Relaxed structures: Cmcm YGe3(010) on F-43m BP(100)

5 cells of YGe3(010) on 8 of BP(100), with [201] along [001]; the film is strained by +4.2% and +1.3% in the plane and −1.5% along its normal. The learned potential PET-MAD placed the film on the substrate, for up to three pairs of terminations. DFT then relaxed up to 6 Å on each side of the interface, with the rest of the substrate held and the rest of the film rigid, and the same atoms of each slab alone.

The interface (80 B, 60 Ge, 80 P and 20 Y atoms), relaxed in r2SCAN+rVV10:
240
Lattice="6.4021 6.4021 0 -6.4021 6.4021 0 0 0 57.6" pbc="T T F"
P 0.001 4.794 7.169
P -3.2 7.995 7.169
P 3.202 7.995 7.169
P 0.001 11.196 7.169
B -1.128 4.801 8.639
B 1.129 4.803 8.642
B -4.329 8.002 8.639
B -2.072 8.004 8.642
B 2.073 8.002 8.639
B 4.33 8.004 8.642
B -1.128 11.203 8.639
B 1.129 11.205 8.642
P -1.6 3.201 9.618
P 1.602 3.201 9.617
P -4.801 6.402 9.618
P -1.599 6.402 9.617
P 1.602 6.402 9.618
P 4.803 6.402 9.617
P -1.599 9.603 9.618
P 1.602 9.603 9.617
B 0.001 0.044 10.772
B -3.2 3.245 10.772
B 0.001 3.156 10.774
B 3.202 3.245 10.772
B -3.2 6.357 10.774
B 0.001 6.446 10.772
B 3.202 6.357 10.774
B 0.001 9.558 10.774
P 0 1.599 11.924
P -3.201 4.801 11.924
P 0.001 4.801 11.885
P 3.201 4.801 11.924
P -3.2 8.002 11.885
P 0 8.002 11.924
P 3.202 8.002 11.885
P 0.001 11.203 11.885
B -1.601 1.601 13.036
B 1.6 1.601 13.036
B -4.802 4.802 13.036
B -1.6 4.802 13.036
B 1.601 4.802 13.036
B 4.802 4.802 13.036
B -1.601 8.003 13.036
B 1.601 8.003 13.036
P -1.601 3.201 14.167
P 1.6 3.201 14.167
P -4.802 6.402 14.167
P -1.601 6.402 14.167
P 1.6 6.402 14.167
P 4.802 6.402 14.167
P -1.601 9.603 14.167
P 1.601 9.603 14.167
B 0 0 15.299
B -3.201 3.201 15.299
B 0 3.201 15.299
B 3.201 3.201 15.299
B -3.201 6.402 15.299
B 0 6.402 15.299
B 3.201 6.402 15.299
B 0 9.603 15.299
P 0 1.601 16.431
P -3.201 4.802 16.431
P 0 4.802 16.431
P 3.201 4.802 16.431
P -3.201 8.003 16.431
P 0 8.003 16.431
P 3.201 8.003 16.431
P 0 11.204 16.431
B -1.601 1.601 17.563
B 1.601 1.601 17.563
B -4.802 4.802 17.563
B -1.6 4.802 17.563
B 1.601 4.802 17.563
B 4.802 4.802 17.563
B -1.601 8.003 17.563
B 1.601 8.003 17.563
P -1.601 3.201 18.694
P 1.6 3.201 18.694
P -4.802 6.402 18.694
P -1.601 6.402 18.694
P 1.6 6.402 18.694
P 4.802 6.402 18.694
P -1.601 9.603 18.694
P 1.601 9.603 18.694
B 0 0 19.826
B -3.201 3.201 19.826
B 0 3.201 19.826
B 3.201 3.201 19.826
B -3.201 6.402 19.826
B 0 6.402 19.826
B 3.201 6.402 19.826
B 0 9.603 19.826
P 0 1.601 20.958
P -3.201 4.802 20.958
P 0 4.802 20.958
P 3.201 4.802 20.958
P -3.201 8.003 20.958
P 0 8.003 20.958
P 3.201 8.003 20.958
P 0 11.204 20.958
B -1.601 1.601 22.09
B 1.6 1.601 22.09
B -4.802 4.802 22.09
B -1.6 4.802 22.09
B 1.601 4.802 22.09
B 4.802 4.802 22.09
B -1.601 8.003 22.09
B 1.601 8.003 22.09
P -1.601 3.201 23.221
P 1.6 3.201 23.221
P -4.802 6.402 23.221
P -1.601 6.402 23.221
P 1.6 6.402 23.221
P 4.802 6.402 23.221
P -1.601 9.603 23.221
P 1.601 9.603 23.221
B -0.009 6.406 24.349
B 3.208 6.402 24.349
B -0.004 0.006 24.354
B -0.003 3.209 24.356
B 3.203 3.212 24.356
B -3.199 6.404 24.354
B -0.005 9.595 24.354
B 3.204 9.598 24.355
P -0.002 1.612 25.493
P -3.198 4.798 25.488
P -0.009 4.819 25.486
P 3.202 4.818 25.498
P -3.201 8.013 25.483
P -0.015 7.991 25.499
P 3.211 7.991 25.487
P -0.01 11.2 25.474
B -1.598 1.607 26.639
B 1.609 1.627 26.607
B -1.598 4.811 26.634
B 1.583 4.831 26.613
B 4.812 4.812 26.631
B -1.629 8.006 26.645
B 1.607 7.967 26.597
B 1.585 11.193 26.586
P 1.592 3.254 27.738
P -4.804 6.406 27.701
P 1.591 9.559 27.683
P -1.595 3.217 27.782
P -1.645 6.401 27.795
P 1.599 6.399 27.796
P 4.844 6.409 27.783
P -1.622 9.621 27.78
B 0.025 9.564 28.818
B 3.157 9.64 28.814
B 0.031 3.178 28.903
B 3.146 3.267 28.898
B -3.272 6.363 28.897
B -0.048 6.444 28.906
B 3.25 6.364 28.889
B -6.338 6.459 28.891
P -3.578 4.761 29.929
P -0.083 8.033 29.947
P 0.342 1.621 29.996
P 3.313 4.832 30.028
Ge 0.385 11.173 30.022
Ge -3.611 8.02 30.083
Ge 3.324 8.033 30.053
Ge -0.106 4.815 30.155
Ge -2.014 4.446 31.645
Ge 1.552 8.009 31.632
Ge -1.663 8.299 31.634
Ge -1.306 1.756 31.685
Ge -1.407 10.861 31.688
Ge 1.696 5.291 31.775
Y 1.701 10.99 33.677
Y 4.208 6.07 33.918
Y -3.38 8.549 33.887
Y -0.908 3.396 34.018
Y 0.241 7.275 33.989
Ge 0.485 0.799 34.639
Ge 1.671 4.7 34.692
Ge 2.911 8.554 34.748
Ge -2.257 5.956 34.758
Ge -0.87 9.893 34.776
Ge 3.589 4.065 36.337
Ge -0.252 5.345 36.337
Ge -4.093 6.626 36.337
Ge 4.87 7.906 36.337
Ge 1.028 9.187 36.337
Y 1.028 2.785 37.261
Y -2.813 4.065 37.261
Y 2.309 6.626 37.261
Y -1.533 7.906 37.261
Y -0.252 11.748 37.261
Ge 0.387 0.864 39.474
Ge -0.893 3.421 39.513
Ge 1.667 4.705 39.474
Ge -2.174 5.986 39.474
Ge 4.229 5.982 39.513
Ge 0.388 7.262 39.513
Ge -3.454 8.543 39.513
Ge 2.947 8.546 39.474
Ge -0.894 9.827 39.474
Ge 1.668 11.103 39.513
Ge 0.39 0.864 41.939
Ge 1.671 4.705 41.939
Ge -2.171 5.985 41.939
Ge 2.951 8.546 41.939
Ge -0.89 9.826 41.939
Ge -0.89 3.426 41.977
Ge 4.231 5.987 41.977
Ge 0.39 7.267 41.977
Ge -3.451 8.548 41.977
Ge 1.67 11.108 41.977
Y 3.59 4.065 44.191
Y -0.251 5.345 44.191
Y -4.092 6.626 44.191
Y 4.871 7.906 44.191
Y 1.029 9.187 44.191
Ge 1.03 2.786 45.115
Ge -2.812 4.066 45.115
Ge 2.31 6.627 45.115
Ge -1.531 7.907 45.115
Ge -0.251 11.749 45.115
Ge -0.895 3.423 46.617
Ge 4.226 5.984 46.617
Ge 0.385 7.264 46.617
Ge -3.456 8.545 46.617
Ge 1.665 11.106 46.617
Y 0.354 0.879 47.71
Y 1.634 4.72 47.71
Y -2.207 6 47.71
Y 2.915 8.561 47.71
Y -0.927 9.842 47.71
Ge -1.088 3.502 49.08
Ge 4.034 6.062 49.08
Ge 0.193 7.343 49.08
Ge -3.649 8.623 49.08
Ge 1.473 11.184 49.08
Ge -1.348 1.454 50.413
Ge 3.774 4.015 50.413
Ge -0.068 5.295 50.413
Ge -3.909 6.576 50.413
Ge 1.213 9.136 50.413

The strained slab of Cmcm YGe3(010) alone (60 Ge and 20 Y atoms), relaxed in r2SCAN+rVV10:
80
Lattice="6.4021 6.4021 0 -6.4021 6.4021 0 0 0 33.6" pbc="T T F"
Ge 0.958 3.216 7.085
Ge -2.728 4.378 7.063
Ge 2.08 6.577 7.063
Ge -1.609 7.737 7.086
Ge -0.326 5.475 7.929
Ge 2.933 4.406 8.088
Ge -3.584 6.548 8.087
Ge 0.31 1.04 8.312
Ge -0.96 9.914 8.312
Ge 2.877 8.678 8.412
Y 4.214 6.179 9.915
Y 1.536 11.174 9.912
Y -0.957 3.524 9.953
Y 0.305 7.427 9.952
Y -3.527 8.677 10.033
Ge 1.601 4.849 10.793
Ge -2.253 6.103 10.794
Ge 0.335 0.98 10.932
Ge 2.875 8.676 10.928
Ge -0.987 9.971 10.932
Ge -1.606 1.636 12.439
Ge 3.516 4.197 12.439
Ge -0.325 5.477 12.439
Ge -4.167 6.758 12.439
Ge 0.955 9.318 12.439
Y 0.955 2.916 13.364
Y -2.886 4.197 13.364
Y 2.235 6.758 13.364
Y -1.606 8.038 13.364
Y -0.326 11.879 13.364
Ge 0.313 0.996 15.576
Ge -0.966 3.553 15.615
Ge -4.807 4.833 15.615
Ge 1.594 4.837 15.576
Ge -2.247 6.117 15.576
Ge 4.156 6.114 15.615
Ge 0.314 7.394 15.615
Ge -3.527 8.674 15.615
Ge 2.874 8.678 15.576
Ge -0.967 9.959 15.576
Ge 0.317 0.995 18.041
Ge 1.597 4.837 18.041
Ge -2.244 6.117 18.041
Ge 2.878 8.678 18.041
Ge -0.963 9.958 18.041
Ge -0.964 3.558 18.079
Ge -4.805 4.838 18.079
Ge 4.158 6.119 18.079
Ge 0.317 7.399 18.079
Ge -3.525 8.679 18.079
Y -1.605 1.636 20.293
Y 3.517 4.197 20.293
Y -0.324 5.477 20.293
Y -4.166 6.758 20.293
Y 0.956 9.319 20.293
Ge 0.956 2.918 21.217
Ge -2.885 4.198 21.217
Ge 2.237 6.759 21.217
Ge -1.604 8.039 21.217
Ge -0.324 11.881 21.217
Ge -0.969 3.555 22.719
Ge -4.81 4.835 22.719
Ge 4.153 6.116 22.719
Ge 0.312 7.396 22.719
Ge -3.53 8.677 22.719
Y 0.281 1.011 23.812
Y 1.561 4.852 23.812
Y -2.28 6.132 23.812
Y 2.841 8.693 23.812
Y -1 9.974 23.812
Ge -1.161 3.633 25.182
Ge 3.961 6.194 25.182
Ge 0.119 7.475 25.182
Ge -3.722 8.755 25.182
Ge 1.4 11.316 25.182
Ge -1.421 1.586 26.516
Ge 3.7 4.147 26.516
Ge -0.141 5.427 26.516
Ge -3.982 6.707 26.516
Ge 1.139 9.268 26.516

The interface (80 B, 60 Ge, 80 P and 20 Y atoms), relaxed in r2SCAN+rVV10:
240
Lattice="6.4021 6.4021 0 -6.4021 6.4021 0 0 0 56" pbc="T T F"
B 3.195 3.197 7.038
B -0.006 6.398 7.038
B 6.396 6.398 7.038
B 3.195 9.599 7.038
P -0.001 1.741 7.313
P 0.002 4.653 7.316
P -3.202 4.942 7.313
P 3.2 4.942 7.313
P -3.199 7.854 7.316
P 3.203 7.854 7.316
P -0.001 8.143 7.313
P 0.002 11.055 7.316
B -1.598 1.602 8.512
B 1.6 1.599 8.509
B -4.799 4.803 8.512
B -1.601 4.8 8.509
B 1.603 4.803 8.512
B 4.801 4.8 8.509
B -1.598 8.004 8.512
B 1.6 8.001 8.509
P -1.596 3.201 9.655
P 1.599 3.201 9.653
P -4.797 6.402 9.655
P -1.602 6.402 9.653
P 1.605 6.402 9.655
P 4.8 6.402 9.653
P -1.596 9.603 9.655
P 1.599 9.603 9.653
B 0 0 10.779
B -3.201 3.201 10.779
B 0.001 3.202 10.78
B 3.201 3.201 10.779
B -3.2 6.403 10.78
B 0 6.402 10.779
B 3.202 6.403 10.78
B 0.001 9.604 10.78
P 0 1.601 11.91
P -3.201 4.802 11.91
P 0 4.802 11.91
P 3.201 4.802 11.91
P -3.201 8.003 11.91
P 0 8.003 11.91
P 3.201 8.003 11.91
P 0 11.204 11.91
B -1.601 1.601 13.042
B 1.6 1.601 13.042
B -4.802 4.802 13.042
B -1.6 4.802 13.042
B 1.601 4.802 13.042
B 4.802 4.802 13.042
B -1.601 8.003 13.042
B 1.601 8.003 13.042
P -1.601 3.201 14.174
P 1.6 3.201 14.174
P -4.802 6.402 14.174
P -1.601 6.402 14.174
P 1.6 6.402 14.174
P 4.802 6.402 14.174
P -1.601 9.603 14.174
P 1.601 9.603 14.174
B 0 0 15.305
B -3.201 3.201 15.305
B 0 3.201 15.305
B 3.201 3.201 15.305
B -3.201 6.402 15.305
B 0 6.402 15.305
B 3.201 6.402 15.305
B 0 9.603 15.305
P 0 1.601 16.437
P -3.201 4.802 16.437
P 0 4.802 16.437
P 3.201 4.802 16.437
P -3.201 8.003 16.437
P 0 8.003 16.437
P 3.201 8.003 16.437
P 0 11.204 16.437
B -1.601 1.601 17.569
B 1.601 1.601 17.569
B -4.802 4.802 17.569
B -1.6 4.802 17.569
B 1.601 4.802 17.569
B 4.802 4.802 17.569
B -1.601 8.003 17.569
B 1.601 8.003 17.569
P -1.601 3.201 18.701
P 1.6 3.201 18.701
P -4.802 6.402 18.701
P -1.601 6.402 18.701
P 1.6 6.402 18.701
P 4.802 6.402 18.701
P -1.601 9.603 18.701
P 1.601 9.603 18.701
B 0 0 19.832
B -3.201 3.201 19.832
B 0 3.201 19.832
B 3.201 3.201 19.832
B -3.201 6.402 19.832
B 0 6.402 19.832
B 3.201 6.402 19.832
B 0 9.603 19.832
P 0 1.601 20.964
P -3.201 4.802 20.964
P 0 4.802 20.964
P 3.201 4.802 20.964
P -3.201 8.003 20.964
P 0 8.003 20.964
P 3.201 8.003 20.964
P 0 11.204 20.964
B -1.601 1.601 22.096
B 1.6 1.601 22.096
B -4.802 4.802 22.096
B -1.6 4.802 22.096
B 1.601 4.802 22.096
B 4.802 4.802 22.096
B -1.601 8.003 22.096
B 1.601 8.003 22.096
P -1.609 3.198 23.225
P 1.599 3.196 23.233
P -4.804 6.401 23.232
P -1.597 6.409 23.225
P 1.603 6.408 23.241
P 4.807 6.413 23.216
P -1.6 9.595 23.222
P 1.594 9.594 23.238
B -3.192 6.394 24.35
B -0.018 3.197 24.355
B -0.009 6.41 24.375
B 3.228 6.417 24.354
B 6.388 6.408 24.361
B -3.187 9.592 24.353
B -0.016 9.597 24.372
B 3.196 9.594 24.368
P -0.01 1.607 25.505
P -3.207 4.796 25.479
P -0.014 4.794 25.48
P 3.233 4.81 25.45
P -3.207 7.98 25.493
P -0.015 8.012 25.544
P 3.227 8.005 25.532
P -0.023 11.204 25.484
B 1.632 4.813 26.508
B 1.591 1.652 26.604
B -1.627 4.756 26.638
B -4.827 4.859 26.567
B -1.603 11.184 26.648
B -1.576 1.581 26.708
B -1.642 7.937 26.691
B 1.622 8.011 26.661
P 1.817 3.284 27.664
P 1.626 6.349 27.691
P -4.829 6.452 27.709
P -1.428 3.198 27.844
P -1.709 6.29 27.812
P 4.737 6.354 27.817
P -1.616 9.573 27.794
P 1.683 9.747 27.76
B 0.087 9.249 28.542
B 0.277 3.453 28.759
B -3.313 6.274 28.827
B 3.139 6.336 28.803
Ge 0.018 5.685 29.289
Ge -0.025 12.642 29.473
Ge -4.142 4.527 29.858
Ge -1.98 9.654 30.132
Ge -2.009 3.232 30.184
Ge 0.323 8.143 30.231
Ge 2.886 7.692 30.328
Ge 0.533 2.166 30.35
Ge 2.673 5.044 30.404
Ge -3.358 7.596 30.366
Y -0.021 10.525 32.207
Y -2.66 5.389 32.41
Y -1.356 1.542 32.499
Y 2.439 2.852 32.519
Y 1.188 6.652 32.485
Ge -0.113 4.125 33.306
Ge 3.826 5.393 33.292
Ge -5.204 6.638 33.288
Ge -1.369 7.967 33.309
Ge 2.465 9.253 33.302
Ge 0.561 2.196 34.895
Ge -4.56 4.756 34.895
Ge -0.719 6.037 34.895
Ge 3.122 7.317 34.895
Ge -2 9.878 34.895
Y -1.999 3.476 35.82
Y 1.842 4.756 35.82
Y 5.683 6.037 35.82
Y -3.28 7.317 35.82
Y 0.561 8.597 35.82
Ge -0.079 4.115 38.033
Ge 3.763 5.395 38.033
Ge -5.2 6.676 38.033
Ge -1.359 7.956 38.033
Ge 2.482 9.236 38.033
Ge -1.363 1.555 38.071
Ge 2.478 2.835 38.071
Ge -2.643 5.396 38.071
Ge 1.198 6.677 38.071
Ge -0.083 10.518 38.071
Ge -1.358 1.557 40.536
Ge 2.483 2.838 40.536
Ge -0.079 4.118 40.498
Ge -2.638 5.398 40.536
Ge 3.762 5.399 40.498
Ge -5.201 6.679 40.498
Ge 1.203 6.679 40.536
Ge -1.36 7.96 40.498
Ge 2.482 9.24 40.498
Ge -0.078 10.52 40.536
Y 0.561 2.196 42.749
Y -4.56 4.757 42.749
Y -0.719 6.038 42.749
Y 3.122 7.318 42.749
Y -1.999 9.879 42.749
Ge -1.998 3.477 43.673
Ge 1.843 4.758 43.673
Ge 5.684 6.038 43.673
Ge -3.279 7.319 43.673
Ge 0.563 8.599 43.673
Ge -1.361 1.552 45.175
Ge 2.48 2.833 45.175
Ge -2.641 5.393 45.175
Ge 1.2 6.674 45.175
Ge -0.08 10.515 45.175
Y -0.064 4.082 46.269
Y 3.777 5.362 46.269
Y -5.186 6.643 46.269
Y -1.344 7.923 46.269
Y 2.497 9.204 46.269
Ge -1.282 1.36 47.639
Ge 2.559 2.64 47.639
Ge -2.563 5.201 47.639
Ge 1.279 6.482 47.639
Ge -0.002 10.323 47.639
Ge 0.511 2.38 48.972
Ge -4.61 4.941 48.972
Ge -0.769 6.221 48.972
Ge 3.072 7.502 48.972
Ge -2.05 10.062 48.972

The interface (80 B, 60 Ge, 80 P and 20 Y atoms), relaxed in r2SCAN+rVV10:
240
Lattice="6.4021 6.4021 0 -6.4021 6.4021 0 0 0 56" pbc="T T F"
B 3.195 3.197 7.232
B -0.006 6.398 7.232
B 6.396 6.398 7.232
B 3.195 9.599 7.232
P -0.001 1.741 7.507
P 0.002 4.653 7.509
P -3.202 4.942 7.507
P 3.2 4.942 7.507
P -3.199 7.854 7.509
P 3.203 7.854 7.509
P -0.001 8.143 7.507
P 0.002 11.055 7.509
B -1.598 1.602 8.705
B 1.6 1.599 8.703
B -4.799 4.803 8.705
B -1.601 4.8 8.703
B 1.603 4.803 8.705
B 4.801 4.8 8.703
B -1.598 8.004 8.705
B 1.6 8.001 8.703
P -1.596 3.201 9.848
P 1.599 3.201 9.847
P -4.797 6.402 9.848
P -1.602 6.402 9.847
P 1.605 6.402 9.848
P 4.8 6.402 9.847
P -1.596 9.603 9.848
P 1.599 9.603 9.847
B 0 0 10.973
B -3.201 3.201 10.973
B 0.001 3.202 10.973
B 3.201 3.201 10.973
B -3.2 6.403 10.973
B 0 6.402 10.973
B 3.202 6.403 10.973
B 0.001 9.604 10.973
P 0 1.601 12.104
P -3.201 4.802 12.104
P 0 4.802 12.104
P 3.201 4.802 12.104
P -3.201 8.003 12.104
P 0 8.003 12.104
P 3.201 8.003 12.104
P 0 11.204 12.104
B -1.601 1.601 13.235
B 1.6 1.601 13.235
B -4.802 4.802 13.235
B -1.6 4.802 13.235
B 1.601 4.802 13.235
B 4.802 4.802 13.235
B -1.601 8.003 13.235
B 1.601 8.003 13.235
P -1.601 3.201 14.367
P 1.6 3.201 14.367
P -4.802 6.402 14.367
P -1.601 6.402 14.367
P 1.6 6.402 14.367
P 4.802 6.402 14.367
P -1.601 9.603 14.367
P 1.601 9.603 14.367
B 0 0 15.499
B -3.201 3.201 15.499
B 0 3.201 15.499
B 3.201 3.201 15.499
B -3.201 6.402 15.499
B 0 6.402 15.499
B 3.201 6.402 15.499
B 0 9.603 15.499
P 0 1.601 16.631
P -3.201 4.802 16.631
P 0 4.802 16.631
P 3.201 4.802 16.631
P -3.201 8.003 16.631
P 0 8.003 16.631
P 3.201 8.003 16.631
P 0 11.204 16.631
B -1.601 1.601 17.762
B 1.601 1.601 17.762
B -4.802 4.802 17.762
B -1.6 4.802 17.762
B 1.601 4.802 17.762
B 4.802 4.802 17.762
B -1.601 8.003 17.762
B 1.601 8.003 17.762
P -1.601 3.201 18.894
P 1.6 3.201 18.894
P -4.802 6.402 18.894
P -1.601 6.402 18.894
P 1.6 6.402 18.894
P 4.802 6.402 18.894
P -1.601 9.603 18.894
P 1.601 9.603 18.894
B 0 0 20.026
B -3.201 3.201 20.026
B 0 3.201 20.026
B 3.201 3.201 20.026
B -3.201 6.402 20.026
B 0 6.402 20.026
B 3.201 6.402 20.026
B 0 9.603 20.026
P 0 1.601 21.158
P -3.201 4.802 21.158
P 0 4.802 21.158
P 3.201 4.802 21.158
P -3.201 8.003 21.158
P 0 8.003 21.158
P 3.201 8.003 21.158
P 0 11.204 21.158
B -1.601 1.601 22.289
B 1.6 1.601 22.289
B -4.802 4.802 22.289
B -1.6 4.802 22.289
B 1.601 4.802 22.289
B 4.802 4.802 22.289
B -1.601 8.003 22.289
B 1.601 8.003 22.289
P -1.596 3.199 23.438
P 1.598 3.205 23.414
P -4.797 6.384 23.416
P -1.601 6.387 23.426
P 1.594 6.414 23.41
P 4.799 6.408 23.425
P -1.597 9.6 23.423
P 1.608 9.609 23.424
B 3.176 6.436 24.546
B -3.213 9.59 24.536
B 0.013 12.789 24.543
B 0.016 3.208 24.577
B -3.205 6.35 24.562
B 0.004 6.411 24.552
B 0.014 9.605 24.558
B 3.201 9.597 24.573
P 3.164 4.827 25.62
P -3.196 7.953 25.641
P 0.051 1.571 25.669
P 0.01 4.839 25.712
P 0.014 8.007 25.685
P 3.189 8.026 25.729
P -0.017 11.198 25.695
P -3.221 4.751 25.753
B 4.72 4.857 26.743
B -1.618 8.039 26.747
B -1.546 1.605 26.766
B 1.624 4.796 26.838
B -4.735 7.894 26.824
B -1.57 4.824 26.916
B 1.564 7.995 26.92
B 1.539 11.132 26.914
P -1.798 9.659 27.791
P -1.33 3.143 27.917
P 1.757 3.127 27.86
P 4.839 6.444 27.885
P -1.34 6.592 28.037
P -4.686 6.314 28.069
P 1.705 6.358 28.074
P 1.376 9.574 28.128
B -2.867 5.639 28.47
B 0.245 3.104 29.087
B 3.384 6.375 29.122
B -0.476 9.755 29.106
Y -0.388 12.201 30.235
Y 0.884 8.011 30.329
Y -2.008 3.383 30.43
Y 2.067 4.497 30.365
Y -3.088 6.917 30.514
Ge -1.641 9.493 30.895
Ge 0.683 2.051 31.027
Ge 3.466 6.983 31.186
Ge -0.504 5.677 31.364
Ge 1.947 10.848 31.458
Ge 4.082 5.032 32.704
Ge -1.091 7.706 32.778
Ge 0.147 3.754 32.863
Ge -5.033 6.41 32.893
Ge 2.691 8.891 32.893
Y -1.14 1.245 33.72
Y 1.462 6.322 33.73
Y -3.695 8.922 33.738
Y -2.415 5.096 33.76
Y 0.12 10.185 33.76
Ge 0.791 1.869 35.944
Ge -4.33 4.429 35.944
Ge -0.489 5.71 35.944
Ge 3.352 6.99 35.944
Ge -1.77 9.551 35.944
Ge -1.774 3.15 35.983
Ge 2.068 4.43 35.983
Ge -3.054 6.991 35.983
Ge 0.787 8.272 35.983
Ge -0.493 12.113 35.983
Ge 0.791 1.872 38.409
Ge -1.768 3.152 38.447
Ge -4.331 4.433 38.409
Ge 2.073 4.433 38.447
Ge -0.49 5.713 38.409
Ge -3.049 6.994 38.447
Ge 3.352 6.994 38.409
Ge 0.792 8.274 38.447
Ge -1.77 9.555 38.409
Ge -0.488 12.115 38.447
Y 0.151 3.792 40.661
Y 3.992 5.072 40.661
Y -4.971 6.353 40.661
Y -1.129 7.633 40.661
Y 2.712 8.913 40.661
Ge -1.128 1.231 41.585
Ge -2.409 5.072 41.585
Ge 1.433 6.353 41.585
Ge -3.689 8.914 41.585
Ge 0.152 10.194 41.585
Ge -1.77 3.151 43.173
Ge 2.072 4.431 43.173
Ge -3.05 6.992 43.173
Ge 0.791 8.272 43.173
Ge -0.489 12.113 43.173
Y 0.791 1.87 44.098
Y -4.33 4.431 44.098
Y -0.489 5.711 44.098
Y 3.352 6.992 44.098
Y -1.77 9.552 44.098
Ge -1.127 1.208 46.338
Ge -2.407 5.049 46.338
Ge 1.434 6.33 46.338
Ge -3.688 8.89 46.338
Ge 0.154 10.171 46.338
Ge 0.161 3.797 46.37
Ge 4.002 5.078 46.37
Ge -4.961 6.358 46.37
Ge -1.12 7.639 46.37
Ge 2.722 8.919 46.37
Ge -1.131 1.232 48.837
Ge -2.412 5.074 48.837
Ge 1.429 6.354 48.837
Ge -3.692 8.915 48.837
Ge 0.149 10.195 48.837
Ge 0.151 3.787 48.857
Ge 3.992 5.068 48.857
Ge -4.971 6.348 48.857
Ge -1.13 7.629 48.857
Ge 2.711 8.909 48.857

The strained slab of Cmcm YGe3(010) alone (60 Ge and 20 Y atoms), relaxed in r2SCAN+rVV10:
80
Lattice="6.4021 6.4021 0 -6.4021 6.4021 0 0 0 32" pbc="T T F"
Y -1.762 2.961 6.865
Y 2.079 4.241 6.865
Y -3.042 6.802 6.865
Y 0.799 8.083 6.865
Y -0.482 11.924 6.865
Ge 0.799 1.681 7.365
Ge -0.482 5.522 7.365
Ge 3.36 6.802 7.365
Ge -1.762 9.363 7.365
Ge 2.079 10.644 7.365
Ge 0.158 3.601 9.087
Ge 4 4.881 9.087
Ge -4.963 6.162 9.087
Ge -1.122 7.442 9.087
Ge 2.719 8.723 9.087
Y -2.403 4.881 10.013
Y 1.438 6.161 10.013
Y 5.279 7.442 10.013
Y -3.683 8.722 10.013
Y 0.158 10.002 10.013
Ge 0.798 1.677 12.195
Ge -1.766 2.958 12.233
Ge 2.075 4.239 12.233
Ge -0.482 5.518 12.195
Ge -3.047 6.799 12.233
Ge 3.359 6.798 12.195
Ge 0.794 8.08 12.233
Ge -1.762 9.359 12.195
Ge 2.079 10.64 12.195
Ge -0.486 11.921 12.233
Ge 0.798 1.68 14.66
Ge -1.761 2.961 14.698
Ge 2.08 4.241 14.698
Ge -0.483 5.522 14.66
Ge -3.042 6.802 14.698
Ge 3.359 6.802 14.66
Ge 0.799 8.082 14.698
Ge -1.763 9.363 14.66
Ge 2.078 10.643 14.66
Ge -0.481 11.923 14.698
Y 0.158 3.6 16.911
Y 3.999 4.88 16.911
Y -4.964 6.161 16.911
Y -1.122 7.441 16.911
Y 2.719 8.722 16.911
Ge -2.402 4.881 17.836
Ge 1.44 6.161 17.836
Ge 5.281 7.442 17.836
Ge -3.682 8.722 17.836
Ge 0.159 10.002 17.836
Ge -1.763 2.959 19.424
Ge 2.079 4.239 19.424
Ge -3.043 6.8 19.424
Ge 0.798 8.08 19.424
Ge -0.482 11.922 19.424
Y 0.798 1.678 20.349
Y -0.482 5.519 20.349
Y 3.359 6.8 20.349
Y -1.763 9.361 20.349
Y 2.079 10.641 20.349
Ge 0.168 3.606 22.62
Ge -2.4 4.857 22.588
Ge 4.009 4.886 22.62
Ge 1.441 6.138 22.588
Ge -4.954 6.166 22.62
Ge -1.113 7.447 22.62
Ge 5.282 7.418 22.588
Ge -3.681 8.699 22.588
Ge 2.729 8.727 22.62
Ge 0.161 9.979 22.588
Ge 0.158 3.595 25.108
Ge -2.405 4.882 25.087
Ge 3.999 4.876 25.108
Ge -4.964 6.156 25.108
Ge 1.436 6.162 25.087
Ge -1.123 7.437 25.108
Ge 5.278 7.443 25.087
Ge -3.685 8.723 25.087
Ge 2.718 8.717 25.108
Ge 0.156 10.003 25.087
